Relaxed structures from a DFT study of interstitial C near the interface of SiO2 on 4H-SiC(1-100)

They can include metastable forms and reference structures, such as a clean host or a free molecule. Learned potentials proposed many of the starting structures, and made any amorphous part.

A periodic cell (C81H4O69Si112, charge -3, net moment 1 μB), relaxed in r2SCAN:
266
Lattice="12.3112 0 0 0 10.0772 0 -0.1149 0.7693 25.09" pbc="T T T"
Si 4.478 5.283 0.205
Si 7.554 5.261 0.177
C 1.408 7.176 0.218
C 4.528 7.179 0.219
H 2.98 10.013 0.184
Si 10.657 5.152 0.308
Si 1.411 5.288 0.298
C 10.587 7.043 0.288
C 7.582 7.038 0.399
Si 6.033 2.693 1.133
Si 2.964 2.782 1.123
C 9.09 4.544 1.12
C 6.008 4.563 1.053
Si 6.11 7.727 1.123
Si 9.046 7.718 1.149
Si 2.981 7.753 1.134
Si 12.161 7.753 1.112
Si 9.114 2.707 1.212
Si 12.218 2.656 1.15
C 12.223 4.545 1.156
C 2.959 4.672 1.19
C 2.971 9.624 1.211
C 6.095 9.638 1.204
C 9.124 9.641 1.196
C 12.159 9.635 1.185
Si 1.423 0.189 2.034
Si 4.528 0.194 2.034
C 1.455 2.086 2.026
C 4.482 2.095 2.011
Si 7.599 0.183 2.096
Si 10.646 0.177 2.093
C 7.569 2.085 2.071
C 10.675 2.078 2.071
Si 2.973 5.249 2.949
Si 6.042 5.228 2.869
Si 9.111 5.228 2.892
Si 12.206 5.203 2.929
C 2.968 7.136 2.934
C 6.028 7.12 2.946
C 12.196 7.103 2.906
C 9.143 7.117 2.965
Si 1.442 2.706 3.811
Si 4.501 2.709 3.797
Si 7.585 2.71 3.821
Si 10.674 2.705 3.827
C 1.436 4.596 3.841
C 4.513 4.596 3.813
C 7.58 4.595 3.8
C 10.66 4.591 3.815
Si 1.426 7.743 3.807
Si 4.514 7.748 3.82
Si 7.589 7.726 3.817
Si 10.669 7.729 3.827
C 1.426 9.633 3.823
C 4.516 9.64 3.827
C 7.602 9.622 3.861
C 10.672 9.621 3.86
Si 2.974 0.183 4.703
Si 6.057 0.183 4.711
Si 9.137 0.178 4.733
Si 12.211 0.183 4.723
C 2.971 2.08 4.705
C 6.045 2.079 4.695
C 9.134 2.078 4.716
C 12.215 2.081 4.714
Si 1.439 5.223 5.614
Si 4.521 5.224 5.586
Si 7.598 5.225 5.579
Si 10.677 5.223 5.59
C 1.44 7.119 5.606
C 4.517 7.12 5.609
C 7.605 7.116 5.607
C 10.69 7.114 5.616
Si 2.977 2.702 6.475
Si 6.059 2.701 6.46
Si 9.146 2.703 6.484
Si 12.216 2.703 6.486
C 2.987 4.593 6.502
C 6.059 4.59 6.468
C 9.145 4.592 6.483
C 12.208 4.593 6.503
Si 2.985 7.738 6.497
Si 6.069 7.74 6.482
Si 9.148 7.737 6.492
Si 12.218 7.738 6.508
C 2.979 9.628 6.49
C 6.068 9.629 6.49
C 9.154 9.627 6.51
C 12.221 9.628 6.505
C 4.523 2.075 7.337
C 1.437 2.077 7.37
C 7.603 2.076 7.353
C 10.686 2.083 7.391
Si 1.445 10.26 7.387
Si 4.527 10.256 7.361
Si 7.612 10.258 7.375
Si 10.692 10.261 7.4
Si 6.069 5.218 8.236
Si 2.997 5.218 8.292
Si 9.157 5.223 8.262
Si 12.213 5.219 8.287
C 3.002 7.113 8.287
C 6.091 7.112 8.255
C 9.161 7.116 8.273
C 12.225 7.114 8.298
Si 1.436 2.692 9.148
Si 4.531 2.699 9.097
Si 7.61 2.7 9.121
C 7.605 4.589 9.098
C 4.544 9.614 9.129
Si 10.698 2.704 9.178
C 1.438 4.583 9.163
C 4.558 4.589 9.173
C 10.678 4.597 9.212
Si 1.462 7.739 9.175
Si 4.57 7.729 9.154
Si 7.626 7.742 9.157
Si 10.682 7.739 9.19
C 1.452 9.626 9.168
C 7.631 9.627 9.152
C 10.708 9.628 9.182
C 3 2.051 9.949
C 6.061 2.064 9.959
C 9.145 2.071 10.017
Si 3.011 10.234 10.026
Si 6.079 10.258 10.004
C 12.228 2.087 10.091
Si 9.172 10.265 10.053
Si 12.241 10.264 10.099
Si 7.611 5.228 10.846
Si 1.45 5.225 10.937
C 4.628 7.11 10.94
C 7.644 7.127 10.943
Si 4.604 5.214 10.988
Si 10.688 5.243 11.024
C 1.479 7.12 10.951
C 10.674 7.136 10.994
Si 2.975 2.701 11.681
Si 6.024 2.671 11.713
Si 9.176 2.673 11.79
C 3.002 4.596 11.759
C 9.089 4.55 11.768
Si 3.077 7.7 11.794
Si 6.14 7.797 11.846
Si 12.24 7.75 11.825
C 3.046 9.568 11.798
C 6.101 9.667 11.771
C 9.19 9.685 11.845
Si -0.047 2.722 11.911
C 6.177 4.547 11.86
C 12.231 4.63 11.939
Si 9.145 7.809 11.873
C -0.054 9.604 11.897
C 1.531 2.009 12.634
C 4.497 2.093 12.595
C 7.571 2.107 12.619
C 10.696 2.073 12.709
Si 1.546 10.214 12.708
Si 4.554 10.292 12.669
Si 7.615 10.32 12.672
Si 10.744 10.281 12.807
O 8.675 4.935 13.139
O 3.272 6.942 13.249
O 12.184 7.083 13.32
Si 7.134 4.436 13.523
Si 2.997 5.337 13.471
O 6.373 7.492 13.477
O 8.961 7.555 13.506
Si 0.063 5.486 13.631
H 10.668 2.473 13.732
O 7.293 2.823 13.876
C 1.966 2.445 14.041
H 4.6 9.818 14.067
Si 3.792 2.792 14.172
O 1.56 5.287 14.192
O 1.768 9.614 14.211
O 7.594 9.717 14.191
O 4.06 4.456 14.329
Si 7.654 8.088 14.348
O 10.861 9.822 14.38
O 11.377 5.105 14.838
O 1.091 2.621 14.936
O 6.678 5.103 14.88
O 4.496 2.161 15.477
Si 1.861 8.992 15.705
O 2.875 7.718 15.874
O 7.706 7.818 15.938
Si 11.263 9.398 15.904
O 0.328 8.54 16.003
Si 11.414 4.665 16.395
Si 6.226 5.188 16.427
O 11.037 3.097 16.486
O 5.228 6.461 16.464
O 10.063 8.566 16.556
O 11.51 0.598 16.844
O 2.406 10.12 16.751
Si 4.342 2.862 16.922
Si 4.142 7.556 16.909
O 3.035 3.805 17.004
O 5.577 3.867 17.095
O 0.552 4.89 17.118
O 4.757 9.079 17.054
O 7.605 5.248 17.214
O 10.275 5.472 17.195
Si 8.61 8.339 17.23
Si 11.75 2.034 17.471
Si 3.718 10.168 17.735
O 0.989 2.38 17.776
Si 1.634 3.865 17.782
O 4.289 1.598 17.931
O 7.995 9.683 17.913
Si 8.915 5.543 18.069
O 3.593 7.137 18.367
O 8.749 7.154 18.359
O 11.073 2.203 18.925
O 8.974 4.413 19.238
O 3.382 9.614 19.212
O 1.996 4.296 19.303
Si 8.258 10.21 19.472
O 9.859 9.818 19.554
O 8.1 1.794 19.709
Si 3.767 8.087 19.702
O 0.006 8.4 19.979
O 5.245 8.006 20.24
Si 8.67 3.226 20.35
O 7.263 9.389 20.419
Si 11.395 2.223 20.511
Si 11.09 9.373 20.513
O 2.539 7.625 20.658
Si 1.345 4.415 20.776
O 0.275 3.217 20.944
O 0.626 5.87 20.862
Si 0.961 7.464 20.942
O 11.758 0.713 20.985
O 10.027 2.798 21.143
O 6.922 6.466 21.211
Si 6.584 8.111 21.372
O 7.799 4.007 21.487
O 10.415 8.492 21.627
O 2.499 4.185 21.922
Si 7.814 5.512 22.169
O 9.316 6.185 22.267
O 0.682 7.938 22.466
O 7.926 8.357 22.49
Si 9.401 7.79 22.645
O 5.478 8.233 22.622
O 2.926 9.001 23.186
Si 2.722 4.524 23.487
Si 1.385 8.797 23.626
O 7.329 5.409 23.731
Si 4.479 8.877 23.653
O 0.704 10.297 23.689
O 4.055 5.432 23.78
O 4.929 10.463 23.759
O 7.59 0.851 23.889
O 10.428 0.854 23.877
O 1.41 5.41 23.888
H 10.647 5.456 24.009
O 10.286 8.162 23.987
Si 11.911 1.031 24.556
Si 6.121 1.072 24.59
Si 9.008 1.173 24.616
O 2.808 3.267 24.562
O 5.902 2.689 24.764
O 12.15 2.652 24.762
O 9.023 2.8 24.818

A periodic cell (C81H4O69Si112, charge -4), relaxed in r2SCAN:
266
Lattice="12.3112 0 0 0 10.0772 0 -0.1149 0.7693 25.09" pbc="T T T"
Si 4.488 5.287 0.205
Si 7.565 5.265 0.175
C 1.419 7.181 0.218
C 4.536 7.183 0.228
H 2.991 10.014 0.182
Si 10.666 5.155 0.309
Si 1.421 5.292 0.299
C 10.6 7.045 0.285
C 7.592 7.041 0.399
C 6.018 4.566 1.048
Si 6.044 2.695 1.131
Si 12.229 2.659 1.147
Si 2.974 2.785 1.119
C 9.1 4.546 1.117
Si 6.121 7.729 1.129
Si 9.057 7.721 1.149
Si 2.99 7.756 1.141
Si 12.171 7.756 1.114
Si 9.124 2.709 1.21
C 12.233 4.549 1.153
C 2.969 4.675 1.187
C 2.982 9.627 1.21
C 6.105 9.641 1.204
C 9.135 9.644 1.194
C 12.169 9.638 1.183
Si 1.434 0.192 2.035
Si 4.538 0.197 2.036
C 1.466 2.089 2.018
C 4.492 2.099 2.005
Si 7.61 0.186 2.098
Si 10.657 0.179 2.094
C 7.579 2.088 2.066
C 10.687 2.081 2.065
Si 6.053 5.231 2.871
Si 9.121 5.23 2.894
Si 12.216 5.206 2.93
Si 2.984 5.252 2.95
C 2.978 7.138 2.934
C 6.039 7.123 2.946
C 12.207 7.106 2.903
C 9.155 7.121 2.962
Si 1.456 2.709 3.806
Si 4.512 2.712 3.795
Si 7.594 2.712 3.82
Si 10.687 2.707 3.824
C 1.447 4.599 3.836
C 4.524 4.6 3.81
C 7.59 4.598 3.798
C 10.672 4.594 3.812
Si 1.436 7.746 3.81
Si 7.601 7.728 3.821
Si 10.681 7.731 3.83
Si 4.524 7.751 3.824
C 1.438 9.636 3.818
C 4.526 9.643 3.824
C 7.612 9.625 3.859
C 10.685 9.624 3.857
Si 2.984 0.186 4.707
Si 6.066 0.186 4.715
Si 9.15 0.18 4.736
Si 12.225 0.185 4.725
C 2.982 2.083 4.697
C 6.052 2.083 4.689
C 9.146 2.08 4.702
C 12.232 2.083 4.702
Si 1.45 5.227 5.614
Si 4.533 5.228 5.589
Si 7.608 5.227 5.583
Si 10.688 5.225 5.593
C 1.45 7.121 5.602
C 4.526 7.124 5.605
C 7.616 7.119 5.606
C 10.703 7.116 5.613
Si 2.988 2.706 6.473
Si 6.065 2.703 6.462
Si 9.161 2.702 6.473
Si 12.236 2.704 6.478
C 2.997 4.597 6.496
C 6.069 4.593 6.467
C 9.156 4.593 6.478
C 12.22 4.594 6.5
Si 2.995 7.742 6.5
Si 6.077 7.744 6.486
Si 9.161 7.739 6.498
Si 12.231 7.74 6.513
C 2.988 9.632 6.487
C 6.075 9.634 6.487
C 9.167 9.628 6.506
C 12.236 9.629 6.501
C 4.524 2.082 7.335
C 7.616 2.078 7.327
C 1.455 2.08 7.367
C 10.709 2.081 7.355
Si 1.457 10.261 7.398
Si 4.531 10.263 7.37
Si 7.623 10.26 7.375
Si 10.709 10.259 7.404
Si 6.081 5.222 8.245
Si 3.01 5.225 8.291
Si 9.167 5.222 8.269
Si 12.222 5.222 8.294
C 3.01 7.119 8.281
C 6.095 7.117 8.251
C 9.172 7.115 8.27
C 12.239 7.115 8.296
Si 4.533 2.706 9.109
Si 7.634 2.696 9.1
Si 10.715 2.699 9.141
C 7.62 4.591 9.104
C 4.543 9.628 9.131
C 7.64 9.626 9.14
Si 1.459 2.692 9.152
C 1.452 4.587 9.156
C 4.565 4.598 9.168
C 10.688 4.594 9.209
Si 1.476 7.745 9.183
Si 4.573 7.743 9.159
Si 7.633 7.743 9.157
Si 10.695 7.734 9.198
C 1.465 9.63 9.177
C 10.727 9.619 9.181
C 6.073 2.073 9.909
C 9.187 2.06 9.937
C 3.002 2.074 9.998
Si 6.092 10.27 10
Si 9.183 10.262 10.048
C 12.242 2.078 10.052
Si 3.014 10.249 10.065
Si 12.255 10.249 10.125
Si 1.465 5.234 10.931
Si 7.617 5.224 10.874
C 4.621 7.121 10.932
C 7.642 7.125 10.929
Si 4.625 5.225 10.989
Si 10.681 5.224 11.044
C 1.492 7.126 10.956
C 10.683 7.117 10.996
Si 6.146 2.647 11.677
Si 9.15 2.616 11.732
Si 3.005 2.734 11.759
Si 12.246 2.714 11.846
C 9.085 4.502 11.789
C 3.019 4.611 11.753
Si 3.081 7.739 11.817
Si 12.248 7.737 11.841
Si 6.133 7.813 11.825
C 3.027 9.608 11.825
C 9.201 9.65 11.826
C 6.103 9.669 11.751
C 6.183 4.543 11.857
C 12.249 4.611 11.912
Si 9.143 7.793 11.864
C -0.052 9.59 11.938
C 7.639 2.045 12.459
C 4.556 2.103 12.545
C 10.696 2.048 12.641
C 1.529 2.056 12.627
Si 4.572 10.292 12.649
Si 7.635 10.363 12.639
Si 10.716 10.259 12.798
Si 1.488 10.22 12.907
O 8.672 4.701 13.197
O 3.295 6.936 13.251
O 12.21 7.019 13.315
Si 3.018 5.342 13.449
O 6.323 7.505 13.449
O 8.919 7.468 13.479
H 10.617 2.477 13.648
Si 7.081 4.334 13.59
Si 0.101 5.419 13.619
C 1.03 2.305 14.029
Si 4.728 2.946 14.136
O 2.018 9.206 14.13
O 7.604 9.678 14.144
H 4.652 9.863 14.059
O 1.599 5.237 14.201
O 4.135 4.492 14.252
Si 7.622 8.054 14.314
O 0.677 1.117 14.412
O 6.307 3.108 14.415
O 10.7 9.772 14.375
O 11.376 5.062 14.804
O 6.922 5.347 14.877
O 4.013 2.155 15.345
Si 1.829 8.845 15.684
O 7.665 7.826 15.925
O 0.257 8.531 15.925
Si 11.193 9.385 15.873
O 2.758 7.543 16.027
Si 11.297 4.623 16.349
Si 6.202 5.179 16.329
O 10.978 3.037 16.431
O 5.18 6.43 16.408
O 10.042 8.508 16.571
O 2.322 10.023 16.711
Si 4.132 2.883 16.792
O 5.439 3.818 16.813
O 11.397 0.543 16.897
Si 4.111 7.491 16.934
O 2.929 3.932 17.02
O 4.687 9.04 16.995
O 10.079 5.392 17.058
O 0.386 4.883 17.166
Si 8.575 8.313 17.206
Si 11.711 1.998 17.428
O 7.399 5.162 17.388
O 0.974 2.36 17.572
Si 3.646 10.141 17.654
O 4.153 1.606 17.796
Si 1.518 3.878 17.768
O 7.985 9.66 17.921
Si 8.806 5.505 18.051
O 8.692 7.117 18.334
O 3.695 7.092 18.444
O 11.166 2.263 18.929
O 8.993 4.402 19.238
O 3.376 9.617 19.162
O 1.858 4.21 19.314
O 9.872 9.851 19.547
Si 8.262 10.21 19.462
O 8.083 1.796 19.681
Si 3.789 8.119 19.715
O 0.014 8.412 19.974
Si 8.653 3.221 20.336
O 5.249 8.098 20.301
O 7.3 9.401 20.449
Si 11.392 2.231 20.531
Si 11.096 9.383 20.502
O 2.547 7.664 20.662
Si 1.3 4.412 20.812
O 0.635 5.892 20.869
Si 0.973 7.486 20.943
O 11.77 0.718 20.983
O 9.995 2.76 21.133
O 0.221 3.239 21.069
O 6.925 6.486 21.212
Si 6.602 8.133 21.401
O 7.789 4.016 21.474
O 10.416 8.494 21.609
O 2.5 4.196 21.916
Si 7.817 5.52 22.16
O 9.324 6.185 22.253
O 0.688 7.957 22.466
O 7.946 8.359 22.514
Si 9.42 7.789 22.642
O 5.514 8.221 22.673
O 2.941 9.001 23.188
Si 2.73 4.533 23.484
Si 1.398 8.805 23.631
O 7.341 5.415 23.726
Si 4.49 8.878 23.669
O 0.721 10.306 23.69
O 4.062 5.441 23.776
O 4.937 10.468 23.759
O 7.6 0.854 23.888
O 10.439 0.854 23.875
O 1.418 5.419 23.884
H 10.655 5.461 24.008
O 10.313 8.155 23.977
Si 11.922 1.035 24.557
Si 6.132 1.074 24.592
Si 9.019 1.175 24.617
O 2.818 3.274 24.554
O 5.913 2.692 24.76
O 12.159 2.656 24.756
O 9.034 2.802 24.814

A periodic cell (C81H4O69Si112, charge +2), relaxed in HSE06:
266
Lattice="12.3112 0 0 0 10.0772 0 -0.1149 0.7693 25.09" pbc="T T T"
Si 7.624 5.167 0.193
Si 4.527 5.278 0.184
C 7.765 7.072 0.207
C 4.606 7.191 0.167
H 3.032 10.024 0.187
Si 1.479 5.288 0.32
C 1.49 7.177 0.252
Si 10.747 5.142 0.362
C 10.742 7.034 0.38
Si 6.094 2.69 1.147
Si 3.025 2.782 1.131
C 9.15 4.539 1.141
C 6.074 4.575 1.062
Si 3.056 7.758 1.136
Si 6.166 7.77 1.058
Si 12.294 2.645 1.166
Si 9.183 2.694 1.239
C 12.299 4.531 1.183
C 3.033 4.674 1.195
Si 9.213 7.755 1.207
Si 12.28 7.755 1.191
C 3.041 9.626 1.211
C 12.233 9.633 1.209
C 6.166 9.653 1.174
C 9.19 9.65 1.197
Si 1.496 0.191 2.047
Si 4.591 0.201 2.026
C 1.526 2.083 2.042
C 4.548 2.099 2.014
Si 7.662 0.187 2.096
Si 10.722 0.183 2.102
C 7.63 2.083 2.08
C 10.743 2.077 2.083
Si 6.108 5.215 2.874
Si 9.178 5.209 2.917
Si 12.28 5.197 2.948
C 3.05 7.135 2.929
C 6.147 7.114 2.862
Si 3.041 5.249 2.95
C 9.206 7.104 2.96
C 12.283 7.096 2.953
Si 1.507 2.703 3.816
Si 4.564 2.707 3.796
Si 7.646 2.704 3.83
Si 10.74 2.701 3.834
C 1.506 4.592 3.849
C 4.582 4.597 3.809
C 7.641 4.591 3.807
C 10.726 4.587 3.822
Si 1.508 7.744 3.823
Si 4.601 7.75 3.779
Si 7.661 7.733 3.81
Si 10.746 7.728 3.836
C 1.494 9.631 3.832
C 4.59 9.637 3.812
C 7.663 9.62 3.857
C 10.733 9.617 3.864
Si 3.041 0.181 4.693
Si 6.117 0.184 4.703
Si 9.2 0.178 4.728
Si 12.275 0.181 4.722
C 3.037 2.076 4.704
C 6.103 2.077 4.698
C 9.197 2.075 4.716
C 12.277 2.078 4.725
Si 1.496 5.224 5.61
Si 4.581 5.225 5.572
Si 7.654 5.224 5.576
Si 10.733 5.222 5.589
C 1.503 7.117 5.615
C 4.592 7.121 5.575
C 7.663 7.115 5.596
C 10.743 7.111 5.616
Si 3.028 2.703 6.459
Si 6.11 2.701 6.452
Si 9.202 2.704 6.471
Si 12.267 2.703 6.489
C 3.043 4.592 6.491
C 6.113 4.588 6.461
C 9.201 4.592 6.48
C 12.26 4.592 6.508
Si 3.051 7.738 6.469
Si 6.126 7.743 6.462
Si 9.204 7.74 6.481
Si 12.273 7.738 6.499
C 3.036 9.626 6.482
C 6.121 9.631 6.485
C 9.207 9.626 6.506
C 12.271 9.627 6.508
C 4.563 2.073 7.334
C 7.661 2.075 7.336
Si 4.575 10.256 7.34
C 1.492 2.074 7.374
C 10.729 2.083 7.406
Si 1.498 10.257 7.367
Si 7.665 10.26 7.354
Si 10.738 10.26 7.391
Si 6.117 5.225 8.208
Si 9.208 5.23 8.243
C 6.137 7.116 8.244
Si 3.042 5.222 8.258
Si 12.252 5.222 8.278
C 3.054 7.114 8.267
C 9.21 7.118 8.271
C 12.266 7.114 8.299
Si 1.48 2.695 9.128
Si 4.558 2.703 9.069
Si 7.666 2.708 9.075
C 4.599 4.589 9.146
C 7.654 4.593 9.08
Si 1.51 7.735 9.142
Si 4.612 7.734 9.122
Si 7.672 7.748 9.131
C 4.58 9.618 9.12
C 7.675 9.63 9.138
Si 10.714 2.713 9.175
C 1.485 4.581 9.15
C 10.714 4.604 9.226
Si 10.725 7.742 9.185
C 1.492 9.625 9.162
C 10.739 9.632 9.187
C 6.11 2.059 9.884
C 3.023 2.047 9.997
Si 3.047 10.223 10.001
Si 6.123 10.25 9.963
Si 9.197 10.271 10.045
C -0.045 2.082 10.081
C 9.155 2.078 10.056
Si -0.039 10.25 10.07
Si 7.663 5.252 10.799
Si 1.49 5.224 10.9
Si 4.643 5.234 10.914
C 1.526 7.113 10.929
C 4.661 7.118 10.918
C 7.687 7.137 10.926
Si 10.71 5.258 11.025
C 10.709 7.148 11.021
Si 6.086 2.697 11.56
Si 3.077 2.724 11.698
C 3.056 4.574 11.726
C 6.134 9.664 11.74
Si 9.158 2.698 11.828
Si 12.188 2.756 11.816
C 6.204 4.578 11.796
C 9.104 4.558 11.789
Si -0.018 7.723 11.82
Si 3.113 7.67 11.772
Si 6.181 7.794 11.812
C 3.073 9.566 11.796
C -0.033 4.625 11.924
Si 9.163 7.824 11.879
C -0.037 9.604 11.891
C 9.196 9.714 11.852
C 4.589 2.068 12.518
Si 4.608 10.25 12.63
C 1.519 2.019 12.658
C 7.475 2.139 12.668
C 10.704 2.083 12.716
Si 1.553 10.102 12.681
Si 7.608 10.32 12.678
Si 10.74 10.278 12.804
O 8.678 4.847 13.17
O 3.297 6.887 13.227
O 0.052 7.046 13.319
Si 3.103 5.282 13.415
O 6.39 7.489 13.444
Si 7.09 4.607 13.464
O 8.955 7.553 13.507
Si 0.174 5.452 13.631
H 10.689 2.491 13.736
O 6.838 2.911 13.887
C 1.429 2.283 13.966
Si 4.913 2.893 14.065
O 1.68 5.056 14.147
H 4.638 9.859 14.051
O 4.281 4.403 14.171
O 1.73 9.702 14.225
O 7.575 9.723 14.188
Si 7.649 8.093 14.351
O 10.828 9.845 14.373
O 11.492 5.056 14.828
O 6.687 5.207 14.866
O 1.282 2.427 15.079
O 4.431 2.143 15.374
O 2.789 7.728 15.747
Si 1.758 8.98 15.689
O 7.659 7.837 15.94
Si 11.19 9.435 15.916
O 0.229 8.526 15.956
Si 11.389 4.689 16.413
Si 6.159 5.243 16.41
O 11.051 3.111 16.497
O 5.097 6.452 16.454
O 9.948 8.718 16.605
O 2.3 10.112 16.719
O 11.563 0.647 16.782
Si 3.994 7.552 16.842
Si 4.244 2.865 16.853
O 5.506 3.848 16.903
O 2.95 3.804 17.002
O 4.635 9.05 17.041
O 10.175 5.482 17.095
O 0.508 4.926 17.161
O 7.482 5.283 17.259
Si 8.511 8.379 17.267
Si 11.707 2.041 17.524
Si 3.612 10.162 17.693
O 4.214 1.583 17.823
O 0.938 2.429 17.817
Si 1.581 3.913 17.865
Si 8.853 5.551 18.036
O 7.78 9.656 17.983
O 3.276 7.147 18.227
O 8.704 7.158 18.343
O 10.998 2.115 18.951
O 8.923 4.38 19.157
O 3.229 9.639 19.165
O 1.927 4.342 19.372
Si 8.031 10.225 19.53
Si 3.357 8.063 19.572
O 9.596 9.792 19.64
O 7.913 1.809 19.795
O 4.836 7.816 20.145
Si 8.579 3.27 20.336
O 11.709 8.186 20.36
Si 11.29 2.18 20.549
O 2.094 7.688 20.465
O 7.02 9.342 20.489
Si 10.681 9.391 20.77
O 0.228 3.112 20.948
Si 1.258 4.354 20.857
O 0.453 5.759 21.005
O 11.535 0.666 21.07
O 9.928 2.831 21.119
Si 0.632 7.37 21.068
Si 6.119 8.093 21.088
O 6.937 6.7 21.25
O 7.786 4.207 21.427
O 2.452 4.145 21.955
O 9.688 8.983 21.965
Si 7.798 5.665 22.172
O 9.238 6.437 22.363
O 5.483 8.357 22.539
O 0.634 7.883 22.585
Si 9.379 7.897 23.085
O 2.932 8.974 23.138
Si 2.747 4.505 23.505
Si 4.468 8.937 23.629
O 7.311 5.475 23.719
Si 1.403 8.789 23.659
O 0.755 10.294 23.701
O 4.092 5.417 23.77
O 4.96 10.498 23.76
O 7.643 0.9 23.881
O 10.487 0.867 23.915
O 1.458 5.413 23.917
O 8.006 8.242 23.928
H 10.681 5.494 24.042
O 10.651 8.116 24.068
Si 11.976 1.031 24.579
Si 6.168 1.119 24.569
Si 9.064 1.206 24.619
O 2.857 3.26 24.58
O -0.095 2.647 24.783
O 5.956 2.725 24.764
O 9.076 2.825 24.833
